Relaxed point defects in HgZn3Te4 (I-42m)

Each is one defect in a periodic cell, named by the atoms that it adds and removes. Nearby atoms may have rearranged, and its site needn't be the most stable one. Unless it was free, the lattice is the bulk crystal's, which may come from another functional.

One interstitial H atom (HHg6Te24Zn18, charge +1), loosely relaxed in r2SCAN:
49
Lattice="3.1156 -9.3469 -6.2044 3.1156 9.3469 -6.2044 9.3469 -3.1156 6.2044" pbc="T T T"
Zn 6.268 -3.136 -9.268
Zn 6.166 3.213 -9.158
Zn 9.455 -0.054 -9.146
Te 4.738 -4.739 -7.798
Te 7.712 -1.482 -7.782
Te 4.751 1.47 -7.782
Zn 6.293 -6.182 -6.262
Hg 3.122 -3.084 -6.167
Hg 9.361 -3.125 -6.175
Zn 6.241 -0.001 -6.169
Hg 3.109 3.124 -6.178
Zn 12.456 -0.013 -6.128
Hg 9.34 3.116 -6.122
Zn 6.224 6.231 -6.124
H 3.882 -8.618 -5.14
Te 4.756 -1.471 -4.559
Te 4.746 4.743 -4.553
Te 13.902 -4.794 -4.511
Te 7.705 -4.749 -4.547
Te 10.966 -1.478 -4.546
Te 7.704 1.475 -4.55
Te 4.924 -7.54 -4.351
Zn 9.352 -6.223 -3.07
Zn 6.225 -3.104 -3.073
Zn 12.441 -3.086 -3.062
Zn 3.125 0.033 -3.119
Zn 9.336 0.006 -3.064
Zn 6.229 3.109 -3.081
Zn 12.458 3.089 -3.097
Zn 9.311 6.219 -3.108
Te 10.779 -10.775 -1.641
Te 10.829 -4.591 -1.589
Te 1.691 -1.676 -1.637
Te 7.865 -1.64 -1.596
Te 4.605 1.619 -1.6
Te 10.823 1.641 -1.59
Te 7.862 4.588 -1.597
Te 7.904 -7.838 -1.531
Te 4.614 -4.56 -1.539
Hg 12.051 5.825 -0.402
Zn 9.338 -3.116 0.016
Hg 6.25 -0.01 0.025
Zn 9.31 3.087 0.025
Te 10.843 -7.868 1.638
Te 4.587 -1.616 1.646
Te 10.821 -1.635 1.628
Te 7.876 -4.583 1.655
Te 7.849 1.63 1.653
Zn 9.378 0.011 3.095

One interstitial H atom (HHg6Te24Zn18, charge -1), loosely relaxed in r2SCAN:
49
Lattice="3.1156 -9.3469 -6.2044 3.1156 9.3469 -6.2044 9.3469 -3.1156 6.2044" pbc="T T T"
Hg 6.294 -0.031 -12.243
Zn 6.215 3.134 -9.266
Zn 6.184 -3.157 -9.193
Zn 9.308 0.024 -9.236
Te 4.655 -4.847 -7.924
Te 7.705 -1.492 -7.77
Te 4.747 1.482 -7.794
Hg 3.217 -3.185 -6.258
Zn 6.169 -6.115 -6.232
Hg 9.435 -3.204 -6.249
Zn 6.233 -0.003 -6.17
Hg 9.313 3.096 -6.164
Hg 3.139 3.167 -6.158
Zn 6.221 6.245 -6.188
Zn 12.422 0.052 -6.084
Te 7.708 -4.728 -4.579
Te 4.747 -1.493 -4.564
Te 4.753 4.794 -4.55
Te 4.783 -7.643 -4.527
Te 13.933 -4.788 -4.549
Te 10.946 -1.483 -4.535
Te 7.688 1.479 -4.531
Zn 9.328 -6.219 -3.092
Zn 6.264 -3.096 -3.071
Zn 12.468 -3.124 -3.096
Zn 3.116 -0.016 -3.092
Zn 9.315 -0.026 -3.045
Zn 12.455 3.104 -3.027
Zn 6.27 3.189 -3.043
Te 4.519 1.731 -1.68
Te 7.964 4.699 -1.741
Te 7.871 -7.862 -1.578
Te 4.602 -4.578 -1.585
Te 10.855 -4.628 -1.625
Te 1.622 -1.61 -1.58
Te 10.802 1.63 -1.574
Te 7.834 -1.619 -1.54
Te 10.832 -10.823 -1.36
Hg 6.101 0.142 -0.053
Zn 9.28 3.195 -0.057
Zn 9.39 -3.173 -0.016
Te 7.92 -4.661 1.606
Te 10.88 -1.693 1.578
Te 4.517 -1.537 1.6
Te 7.806 1.706 1.568
Te 10.837 -7.816 1.675
H 7.712 -1.531 1.705
Zn 6.718 -2.555 2.65
Zn 8.734 -0.54 2.593

One interstitial H atom (HHg6Te24Zn18, atomic moments summing to 0.6 μB), relaxed in r2SCAN:
49
Lattice="3.1156 -9.3469 -6.2044 3.1156 9.3469 -6.2044 9.3469 -3.1156 6.2044" pbc="T T T"
Zn 6.209 -3.146 -9.288
Zn 9.422 -0.029 -9.162
Zn 6.202 3.208 -9.152
Te 4.731 -4.772 -7.79
Te 7.692 -1.492 -7.807
Te 4.748 1.464 -7.802
Zn 6.303 -6.159 -6.207
Hg 3.124 -3.107 -6.159
Hg 9.376 -3.087 -6.183
Zn 6.238 -0.003 -6.185
Zn 12.494 -0.034 -6.162
Hg 9.341 3.112 -6.173
Zn 6.168 6.254 -6.153
H 3.954 -8.518 -5.235
Te 4.764 -1.472 -4.563
Te 10.996 -1.474 -4.55
Te 7.706 1.47 -4.565
Te 4.728 4.732 -4.559
Te 13.86 -4.837 -4.533
Te 7.758 -4.701 -4.549
Te 5.062 -7.392 -4.22
Zn 9.353 -6.234 -3.071
Zn 6.225 -3.11 -3.07
Zn 12.451 -3.137 -3.083
Zn 3.104 -0.019 -3.086
Zn 9.337 -0.013 -3.085
Zn 6.219 3.093 -3.084
Zn 12.444 3.061 -3.132
Zn 9.286 6.217 -3.122
Te 10.742 -10.817 -1.677
Te 1.638 -1.717 -1.677
Te 10.823 -4.599 -1.577
Te 7.858 -1.635 -1.59
Te 4.579 1.62 -1.593
Te 10.813 1.62 -1.606
Te 7.848 4.58 -1.606
Te 7.922 -7.859 -1.521
Te 4.602 -4.527 -1.512
Hg 12.28 6.059 -0.151
Zn 9.328 -3.125 0.022
Hg 6.213 -0.02 0.042
Hg 12.445 -0.016 0.021
Zn 9.306 3.076 0.009
Te 10.853 -7.906 1.637
Te 7.852 -4.596 1.643
Te 10.815 -1.653 1.641
Te 4.534 -1.624 1.642
Te 7.839 1.615 1.64
Zn 9.335 -0.022 3.115
